Relaxed structures from a DFT study of Al(CH3CH(CH2)CH3)3Cl adsorbed on Al/Co-terminated CoAl(110)

They can include metastable forms and reference structures, such as a clean host or a free molecule. Learned potentials proposed many of the starting structures, and made any amorphous part.

A slab (Al57C12ClCo56H27), relaxed in rev-vdW-DF2 with the first 56 atoms held:
153
Lattice="13.9062 0 0 -4.6354 11.472 0 0 0 27.5" pbc="T T F"
Al 0 0 6
Al 6.953 0 6
Co 4.635 0.819 6
Co 11.589 0.819 6
Al 2.318 1.639 6
Al 9.271 1.639 6
Co 0 2.458 6
Co 6.953 2.458 6
Al 4.635 3.278 6
Al 11.589 3.278 6
Co 2.318 4.097 6
Co 9.271 4.097 6
Al 0 4.917 6
Al 6.953 4.917 6
Co -2.318 5.736 6
Co 4.635 5.736 6
Al 2.318 6.555 6
Al 9.271 6.555 6
Co 0 7.375 6
Co 6.953 7.375 6
Al -2.318 8.194 6
Al 4.635 8.194 6
Co 2.318 9.014 6
Co 9.271 9.014 6
Al 0 9.833 6
Al 6.953 9.833 6
Co -2.318 10.653 6
Co 4.635 10.653 6
Al 3.477 0 8.007
Al 10.43 0 8.007
Co 1.159 0.819 8.007
Co 8.112 0.819 8.007
Al 5.794 1.639 8.007
Al 12.747 1.639 8.007
Co 3.477 2.458 8.007
Co 10.43 2.458 8.007
Al 1.159 3.278 8.007
Al 8.112 3.278 8.007
Co -1.159 4.097 8.007
Co 5.794 4.097 8.007
Al 3.477 4.917 8.007
Al 10.43 4.917 8.007
Co 1.159 5.736 8.007
Co 8.112 5.736 8.007
Al -1.159 6.555 8.007
Al 5.794 6.555 8.007
Co 3.477 7.375 8.007
Co 10.43 7.375 8.007
Al 1.159 8.194 8.007
Al 8.112 8.194 8.007
Co -1.159 9.014 8.007
Co 5.794 9.014 8.007
Al -3.477 9.833 8.007
Al 3.477 9.833 8.007
Co 1.159 10.653 8.007
Co 8.112 10.653 8.007
Al 6.955 0.001 10.038
Co 4.636 0.816 9.99
Co 11.581 0.829 9.987
Al 2.32 1.638 10.012
Co 6.959 2.444 9.998
Co 0 2.468 9.992
Al 4.631 3.279 10.012
Al 11.591 3.28 10.028
Co 2.317 4.095 9.994
Co 9.278 4.087 9.988
Al 0.004 4.919 10.03
Al 6.948 4.921 10.005
Co -2.308 5.733 9.993
Co 4.631 5.737 9.993
Al 2.317 6.554 10.014
Al 9.268 6.562 10.01
Co 0.001 7.373 9.993
Co 6.95 7.376 9.993
Al -2.316 8.197 10.014
Al 4.633 8.191 10.013
Co 2.313 9.015 9.99
Co 9.274 9.012 9.994
Al -0.004 9.829 10.013
Al 6.955 9.828 10.009
Co -2.315 10.653 9.995
Co 4.623 10.666 10.002
Al -4.63 11.467 10.009
Al 9.271 1.639 10.059
Co 1.17 0.818 11.934
Co 3.471 2.456 11.941
Co 5.794 4.098 11.926
Co 1.176 5.743 11.947
Co 8.1 5.74 11.928
Co 3.472 7.364 11.941
Co 10.435 7.384 11.938
Co -1.162 9.012 11.943
Co 5.794 9.007 11.932
Co 1.135 10.636 11.931
Co 8.12 10.636 11.928
Al 12.784 1.599 12.043
Co 10.469 2.475 12.018
Co -1.16 4.099 11.98
Al 10.402 4.959 12.049
Co 8.112 0.801 12.057
Al 5.765 1.653 12.087
Al 1.169 3.279 12.122
Al 8.095 3.303 12.055
Al 3.483 4.912 12.14
Al -1.151 6.565 12.121
Al 5.789 6.553 12.138
Al 1.156 8.188 12.136
Al 8.114 8.188 12.135
Al -3.474 9.835 12.141
Al 3.477 9.798 12.094
Al 5.82 11.446 12.067
Al -1.166 11.469 12.137
H 10.705 1.99 13.716
H -1.521 3.928 13.865
H 9.756 3.533 14.296
Cl 7.873 0.888 14.359
C 10.579 2.831 14.492
C 11.885 3.541 14.834
H 4.954 9.827 14.77
H 13.106 1.716 14.89
H 7.213 8.82 15.14
H 6.934 11.288 15.088
H 7.775 3.842 15.201
H 10.944 5.488 15.158
C -0.988 2.626 15.485
H -0.027 3.148 15.615
C 11.624 4.789 15.673
H 5.913 7.76 15.749
Al 9.697 1.463 15.766
C 5.425 9.9 15.776
H -1.342 5.32 15.889
C 6.412 8.734 15.893
C 6.141 11.26 15.864
C 7.521 4.156 16.226
H 6.559 4.69 16.167
H 12.568 2.302 16.48
H 11.156 4.511 16.631
H 8.285 4.88 16.558
H 3.815 8.781 16.742
H 3.538 10.537 16.696
H 6.721 2.243 16.761
C 4.311 9.762 16.816
H 6.696 11.299 16.826
H 6.888 8.729 16.888
C 7.441 2.966 17.188
C 8.797 2.253 17.353
H 9.512 2.964 17.819
H 4.723 9.853 17.836
H 8.686 1.437 18.093
H 5.895 3.891 18.436
C 6.887 3.425 18.542
H 7.561 4.167 19.001
H 6.796 2.58 19.24

A slab (Al57C12ClCo56H27), relaxed in rev-vdW-DF2 with the first 56 atoms held:
153
Lattice="13.9062 0 0 -4.6354 11.472 0 0 0 27.5" pbc="T T F"
Al 0 0 6
Al 6.953 0 6
Co 4.635 0.819 6
Co 11.589 0.819 6
Al 2.318 1.639 6
Al 9.271 1.639 6
Co 0 2.458 6
Co 6.953 2.458 6
Al 4.635 3.278 6
Al 11.589 3.278 6
Co 2.318 4.097 6
Co 9.271 4.097 6
Al 0 4.917 6
Al 6.953 4.917 6
Co -2.318 5.736 6
Co 4.635 5.736 6
Al 2.318 6.555 6
Al 9.271 6.555 6
Co 0 7.375 6
Co 6.953 7.375 6
Al -2.318 8.194 6
Al 4.635 8.194 6
Co 2.318 9.014 6
Co 9.271 9.014 6
Al 0 9.833 6
Al 6.953 9.833 6
Co -2.318 10.653 6
Co 4.635 10.653 6
Al 3.477 0 8.007
Al 10.43 0 8.007
Co 1.159 0.819 8.007
Co 8.112 0.819 8.007
Al 5.794 1.639 8.007
Al 12.747 1.639 8.007
Co 3.477 2.458 8.007
Co 10.43 2.458 8.007
Al 1.159 3.278 8.007
Al 8.112 3.278 8.007
Co -1.159 4.097 8.007
Co 5.794 4.097 8.007
Al 3.477 4.917 8.007
Al 10.43 4.917 8.007
Co 1.159 5.736 8.007
Co 8.112 5.736 8.007
Al -1.159 6.555 8.007
Al 5.794 6.555 8.007
Co 3.477 7.375 8.007
Co 10.43 7.375 8.007
Al 1.159 8.194 8.007
Al 8.112 8.194 8.007
Co -1.159 9.014 8.007
Co 5.794 9.014 8.007
Al -3.477 9.833 8.007
Al 3.477 9.833 8.007
Co 1.159 10.653 8.007
Co 8.112 10.653 8.007
Al 6.955 0.001 10.039
Co 4.637 0.816 9.99
Co 11.582 0.83 9.986
Al 2.321 1.639 10.012
Co 6.96 2.443 9.999
Co 0 2.469 9.992
Al 4.631 3.279 10.012
Al 11.591 3.281 10.028
Co 2.316 4.096 9.994
Co 9.278 4.087 9.989
Al 0.004 4.92 10.03
Al 6.948 4.92 10.006
Co -2.309 5.734 9.993
Co 4.631 5.737 9.994
Al 2.317 6.554 10.014
Al 9.268 6.562 10.01
Co 0.001 7.374 9.992
Co 6.95 7.376 9.994
Al -2.316 8.197 10.014
Al 4.633 8.191 10.014
Co 2.313 9.015 9.989
Co 9.274 9.013 9.994
Al -0.004 9.83 10.013
Al 6.955 9.828 10.01
Co -2.315 10.654 9.995
Co 4.623 10.665 10.001
Al -4.629 11.467 10.008
Al 9.271 1.639 10.06
Co 1.17 0.819 11.934
Co 3.471 2.457 11.941
Co 5.794 4.099 11.928
Co 1.176 5.744 11.947
Co 8.099 5.742 11.928
Co 3.471 7.365 11.942
Co 10.435 7.385 11.938
Co -1.163 9.013 11.943
Co 5.791 9.009 11.935
Co 1.134 10.636 11.932
Co 8.121 10.639 11.928
Al 12.786 1.601 12.041
Co 10.469 2.477 12.019
Co -1.161 4.101 11.98
Al 10.402 4.961 12.049
Co 8.11 0.806 12.06
Al 5.765 1.654 12.089
Al 1.168 3.28 12.122
Al 8.095 3.304 12.059
Al 3.483 4.912 12.14
Al -1.152 6.567 12.12
Al 5.788 6.554 12.138
Al 1.155 8.189 12.137
Al 8.114 8.189 12.135
Al -3.474 9.835 12.141
Al 3.474 9.799 12.09
Al 5.82 11.448 12.059
Al -1.166 11.47 12.137
H 10.745 1.98 13.71
H -1.527 3.948 13.864
H 9.751 3.491 14.299
Cl 7.921 0.828 14.371
C 10.595 2.813 14.491
H 5.209 9.754 14.665
C 11.88 3.56 14.835
H 13.157 1.776 14.914
H 10.886 5.485 15.129
H 7.503 8.876 15.143
H 7.07 11.322 15.073
H 7.807 3.767 15.254
C -0.972 2.681 15.503
H -0.03 3.234 15.64
C 11.581 4.811 15.656
H 6.238 7.735 15.674
C 5.625 9.844 15.696
Al 9.758 1.407 15.754
C 6.26 11.24 15.828
H -1.402 5.37 15.872
C 6.67 8.734 15.851
C 7.584 4.077 16.288
H 6.624 4.617 16.261
H 12.584 2.351 16.495
H 3.663 10.361 16.529
H 11.114 4.533 16.615
H 8.362 4.794 16.603
H 4.034 8.622 16.564
C 4.471 9.628 16.677
H 6.787 2.165 16.83
H 6.79 11.287 16.805
H 7.095 8.744 16.869
C 7.523 2.881 17.244
C 8.877 2.155 17.37
H 4.827 9.723 17.717
H 9.603 2.848 17.844
H 8.771 1.321 18.092
H 6.016 3.808 18.538
C 7.008 3.335 18.615
H 7.699 4.07 19.06
H 6.929 2.487 19.311

A slab (Al57C12ClCo56H27), relaxed in rev-vdW-DF2 with the first 56 atoms held:
153
Lattice="13.9062 0 0 -4.6354 11.472 0 0 0 27.5" pbc="T T F"
Al 0 0 6
Al 6.953 0 6
Co 4.635 0.819 6
Co 11.589 0.819 6
Al 2.318 1.639 6
Al 9.271 1.639 6
Co 0 2.458 6
Co 6.953 2.458 6
Al 4.635 3.278 6
Al 11.589 3.278 6
Co 2.318 4.097 6
Co 9.271 4.097 6
Al 0 4.917 6
Al 6.953 4.917 6
Co -2.318 5.736 6
Co 4.635 5.736 6
Al 2.318 6.555 6
Al 9.271 6.555 6
Co 0 7.375 6
Co 6.953 7.375 6
Al -2.318 8.194 6
Al 4.635 8.194 6
Co 2.318 9.014 6
Co 9.271 9.014 6
Al 0 9.833 6
Al 6.953 9.833 6
Co -2.318 10.653 6
Co 4.635 10.653 6
Al 3.477 0 8.007
Al 10.43 0 8.007
Co 1.159 0.819 8.007
Co 8.112 0.819 8.007
Al 5.794 1.639 8.007
Al 12.747 1.639 8.007
Co 3.477 2.458 8.007
Co 10.43 2.458 8.007
Al 1.159 3.278 8.007
Al 8.112 3.278 8.007
Co -1.159 4.097 8.007
Co 5.794 4.097 8.007
Al 3.477 4.917 8.007
Al 10.43 4.917 8.007
Co 1.159 5.736 8.007
Co 8.112 5.736 8.007
Al -1.159 6.555 8.007
Al 5.794 6.555 8.007
Co 3.477 7.375 8.007
Co 10.43 7.375 8.007
Al 1.159 8.194 8.007
Al 8.112 8.194 8.007
Co -1.159 9.014 8.007
Co 5.794 9.014 8.007
Al -3.477 9.833 8.007
Al 3.477 9.833 8.007
Co 1.159 10.653 8.007
Co 8.112 10.653 8.007
Al 6.951 0.007 10.01
Al 13.905 -0.001 10.012
Co 4.633 0.821 9.993
Co 11.59 0.817 9.992
Al 2.316 1.636 10.013
Al 9.273 1.641 10.014
Co -0.004 2.46 9.99
Co 6.956 2.457 9.995
Al 4.637 3.273 10.011
Al 11.585 3.273 10.013
Co 2.306 4.111 10.005
Co 9.274 4.098 9.994
Al 0.003 4.919 10.041
Al 6.959 4.911 10.009
Co -2.316 5.732 9.99
Co 4.627 5.745 9.989
Al 9.274 6.554 10.011
Co 0.006 7.362 9.999
Co 6.953 7.385 9.992
Al -2.322 8.195 10.011
Al 4.637 8.195 10.027
Co 2.324 9.005 9.988
Co 9.27 9.012 9.993
Al -0.005 9.838 10.006
Al 6.958 9.835 10.029
Co 4.646 10.649 9.991
Co -2.322 10.652 9.992
Al 2.318 6.556 10.061
Co 1.153 0.807 11.939
Co 8.119 0.829 11.939
Co 3.478 2.449 11.935
Co 10.427 2.456 11.943
Co -1.182 4.079 11.933
Co 5.804 4.08 11.929
Co 8.125 5.734 11.933
Co 10.424 7.37 11.94
Co -1.162 9.013 11.927
Co 1.149 10.657 11.928
Co 8.129 10.659 11.946
Al 5.833 6.514 12.043
Co 3.518 7.386 12.018
Co 5.795 9.012 11.978
Al 3.454 9.878 12.041
Al 10.438 0.008 12.12
Al 5.799 1.632 12.137
Al 12.744 1.632 12.136
Al 1.158 3.244 12.093
Al 8.116 3.279 12.142
Al 3.504 4.89 12.077
Al 10.423 4.912 12.138
Co 1.164 5.723 12.063
Al -1.188 6.565 12.086
Al 1.141 8.221 12.053
Al 8.123 8.195 12.119
Al -3.473 9.827 12.135
Al -1.164 11.469 12.128
H 3.691 6.918 13.781
H 5.476 8.818 13.83
H 2.881 8.576 14.201
Cl 0.932 5.864 14.376
C 3.628 7.816 14.49
H 4.091 4.674 14.812
H 6.052 6.529 14.829
C 4.979 8.443 14.809
H 0.88 9.011 14.821
H 3.277 2.37 14.855
H -1.523 9.245 15.103
H 4.157 10.433 15.186
H 1.928 3.437 15.33
C 5.974 7.46 15.417
H 6.98 7.903 15.481
H 0.046 11.223 15.495
H 5.656 2.927 15.564
C 2.925 3.076 15.629
H -1.052 7.613 15.637
C 4.825 9.698 15.665
C 3.915 4.226 15.82
H 5.801 10.179 15.833
Al 2.466 6.852 15.903
C -0.948 8.686 15.861
C 0.519 9.119 15.872
H 1.683 10.952 16.144
C 0.637 10.611 16.199
C 5.268 3.673 16.278
H 6.02 4.472 16.374
H 5.656 7.179 16.433
H 2.809 2.513 16.57
H 4.395 9.442 16.646
C 3.349 5.303 16.778
C 1.363 8.23 16.818
H -1.408 8.872 16.846
H 0.269 10.813 17.219
H 5.168 3.184 17.261
H 4.168 5.723 17.393
H 2.082 8.859 17.38
H 2.665 4.828 17.505
H 0.714 7.779 17.589

A slab (Al57C12ClCo56H27), relaxed in rev-vdW-DF2 with the first 56 atoms held:
153
Lattice="13.9062 0 0 -4.6354 11.472 0 0 0 27.5" pbc="T T F"
Al 0 0 6
Al 6.953 0 6
Co 4.635 0.819 6
Co 11.589 0.819 6
Al 2.318 1.639 6
Al 9.271 1.639 6
Co 0 2.458 6
Co 6.953 2.458 6
Al 4.635 3.278 6
Al 11.589 3.278 6
Co 2.318 4.097 6
Co 9.271 4.097 6
Al 0 4.917 6
Al 6.953 4.917 6
Co -2.318 5.736 6
Co 4.635 5.736 6
Al 2.318 6.555 6
Al 9.271 6.555 6
Co 0 7.375 6
Co 6.953 7.375 6
Al -2.318 8.194 6
Al 4.635 8.194 6
Co 2.318 9.014 6
Co 9.271 9.014 6
Al 0 9.833 6
Al 6.953 9.833 6
Co -2.318 10.653 6
Co 4.635 10.653 6
Al 3.477 0 8.007
Al 10.43 0 8.007
Co 1.159 0.819 8.007
Co 8.112 0.819 8.007
Al 5.794 1.639 8.007
Al 12.747 1.639 8.007
Co 3.477 2.458 8.007
Co 10.43 2.458 8.007
Al 1.159 3.278 8.007
Al 8.112 3.278 8.007
Co -1.159 4.097 8.007
Co 5.794 4.097 8.007
Al 3.477 4.917 8.007
Al 10.43 4.917 8.007
Co 1.159 5.736 8.007
Co 8.112 5.736 8.007
Al -1.159 6.555 8.007
Al 5.794 6.555 8.007
Co 3.477 7.375 8.007
Co 10.43 7.375 8.007
Al 1.159 8.194 8.007
Al 8.112 8.194 8.007
Co -1.159 9.014 8.007
Co 5.794 9.014 8.007
Al -3.477 9.833 8.007
Al 3.477 9.833 8.007
Co 1.159 10.653 8.007
Co 8.112 10.653 8.007
Co 4.629 0.829 9.988
Co 11.59 0.822 9.993
Al 2.316 1.638 10.028
Al 9.276 1.639 10.011
Co 0 2.449 9.992
Co 6.947 2.472 9.999
Al 11.586 3.279 10.011
Co 2.326 4.088 9.989
Co 9.27 4.101 9.99
Al -0.006 4.922 10.009
Al 6.95 4.915 10.041
Co 4.647 5.722 10.004
Co 11.586 5.736 9.994
Al 2.316 6.561 10.011
Al 9.275 6.56 10.013
Co -0.003 7.376 9.995
Co 6.957 7.374 9.99
Al -2.32 8.192 10.014
Al 4.638 8.197 10.013
Co 2.32 9.013 9.993
Co 9.27 9.016 9.992
Al 0.003 9.826 10.01
Al 6.954 9.834 10.012
Co -2.328 10.656 9.991
Co 4.64 10.653 9.993
Al 2.323 11.468 10.006
Al 9.266 11.47 10.029
Al 4.635 3.278 10.061
Co 8.115 0.82 11.927
Co 10.436 2.463 11.94
Co -1.172 4.099 11.934
Co 1.149 5.753 11.929
Co 8.135 5.754 11.933
Co 3.475 7.384 11.935
Co 10.433 7.378 11.943
Co -1.165 9.004 11.939
Co 5.8 9.026 11.939
Co 1.169 10.649 11.928
Co 8.095 10.646 11.946
Co 1.159 0.821 11.978
Co 3.435 2.447 12.019
Al 1.121 3.319 12.044
Al -1.136 11.427 12.041
Al 10.426 0.006 12.135
Al 5.812 1.612 12.053
Al 12.737 1.638 12.119
Al 8.141 3.269 12.086
Co 5.789 4.11 12.063
Al 3.449 4.943 12.076
Al 10.436 4.921 12.138
Al -1.163 6.554 12.143
Al 5.795 6.589 12.092
Al 1.155 8.201 12.137
Al 8.115 8.202 12.136
Al -3.485 9.825 12.12
Al 3.482 9.837 12.128
H 1.484 1.009 13.828
H 3.257 2.918 13.782
H 4.079 1.267 14.201
Cl 6.011 3.985 14.378
C 3.327 2.021 14.491
H 6.077 0.834 14.836
C 1.98 1.383 14.809
H 0.893 3.288 14.837
H 2.841 5.159 14.804
H 3.639 7.468 14.84
H 8.482 0.62 15.12
H -1.82 10.868 15.174
H 4.994 6.413 15.322
C 0.979 2.356 15.422
H -0.023 1.905 15.485
H 2.291 10.106 15.527
H 7.999 2.253 15.64
C 3.995 6.768 15.617
H 1.263 6.897 15.55
C 2.144 0.125 15.658
C 3.013 5.611 15.811
H -3.464 11.109 15.827
C 6.44 0.737 15.888
C 7.903 1.182 15.873
Al 4.48 2.994 15.904
H 0.654 10.37 16.178
C 1.698 10.72 16.227
C 1.655 6.155 16.267
H 1.297 2.636 16.438
H 0.909 5.351 16.363
H 2.576 0.379 16.64
H 4.103 7.336 16.557
C 5.589 1.627 16.828
C 3.586 4.541 16.772
H 8.365 1.007 16.859
H 1.751 6.646 17.249
H 2.07 10.528 17.248
H 4.874 0.997 17.393
H 2.769 4.117 17.389
H 4.266 5.022 17.498
H 6.235 2.087 17.597
